Relaxed crystal structures

BaRh2B2 (I4/mmm), relaxed in PBEsol:
{"group": "I4/mmm", "cell": {"a": 3.882, "c": 11.263}, "sites": [["Ba", "2a", 0, 0, 0], ["Rh", "4d", 0, 0.5, 0.25], ["B", "4e", 0, 0, 0.3192]]}

BaRh2B2 (Fddd), relaxed in PBEsol:
{"group": "Fddd", "origin": 1, "cell": {"a": 6.162, "b": 9.425, "c": 10.726}, "sites": [["Ba", "8a", 0, 0, 0], ["Rh", "16g", 0, 0, 0.3688], ["B", "16f", 0, 0.3317, 0]]}

AcRh2B2 (Fddd), relaxed in r2SCAN:
{"group": "Fddd", "origin": 1, "cell": {"a": 6.205, "b": 9.518, "c": 10.667}, "sites": [["Ac", "8a", 0, 0, 0], ["Rh", "16g", 0, 0, 0.3694], ["B", "16f", 0, 0.3268, 0]]}

Ac2Rh5B4 (Fmmm), relaxed in r2SCAN:
{"group": "Fmmm", "cell": {"a": 5.576, "b": 10.253, "c": 11.429}, "sites": [["Ac", "8i", 0, 0, 0.1453], ["Rh", "8e", 0.25, 0.25, 0], ["Rh", "4b", 0, 0, 0.5], ["Rh", "8f", 0.25, 0.25, 0.25], ["B", "16m", 0, 0.3346, 0.1272]]}
